Relaxed point defects in BaTe3 (P-421m)

Each is one defect in a periodic cell, named by the atoms that it adds and removes. Nearby atoms may have rearranged, and its site needn't be the most stable one. Unless it was free, the lattice is the bulk crystal's, which may come from another functional.

One interstitial Te atom (Ba12Te37, charge -1, atomic moments summing to 0.6 μB), loosely relaxed in r2SCAN+rVV10:
49
Lattice="7.9666 7.9666 0 -7.9666 7.9666 0 0 0 13.246" pbc="T T T"
Ba 3.988 11.867 0.023
Ba -3.777 12.122 0.054
Ba -0.195 15.724 0.124
Te 0.049 11.908 0.522
Te -0.458 4.68 0.907
Te -5.518 9.498 2.009
Te -2.519 6.472 2.244
Te 2.359 9.573 2.239
Te -1.602 10.331 2.169
Te 1.62 13.522 2.244
Te -1.713 2.229 2.345
Te 1.645 5.759 2.362
Te 5.551 6.313 2.402
Te 3.855 7.925 3.942
Te -4.1 8.006 4.26
Ba -3.923 4 4.412
Ba -7.794 8.025 4.41
Ba -0.136 7.96 4.443
Ba -4.068 11.707 4.412
Te 0.045 3.821 4.824
Te 0.02 11.893 4.957
Te 1.623 5.49 6.534
Te 5.575 6.338 6.49
Te -1.524 2.303 6.585
Te 2.376 9.554 6.583
Te -2.229 6.191 6.686
Te -1.601 10.364 6.674
Te 1.618 13.499 6.652
Te -5.48 9.447 6.822
Te 4.006 7.919 8.181
Te -3.823 7.744 8.395
Ba 3.989 4.138 8.798
Ba 0.019 7.903 8.802
Ba 3.996 11.935 8.802
Ba -0.097 15.825 8.823
Te 0.055 3.964 9.305
Te 0.06 11.923 9.334
Te -5.39 9.385 10.573
Te -1.667 2.342 10.85
Te 1.648 5.663 10.899
Te 2.389 9.587 11.026
Te -1.602 10.371 10.984
Te -2.31 6.292 11.085
Te 5.562 6.403 11.054
Te 1.606 13.538 11.086
Te -3.94 7.893 12.69
Te 3.934 7.973 12.748
Te 1.234 2.746 12.895
Ba 0.055 8.042 13.228
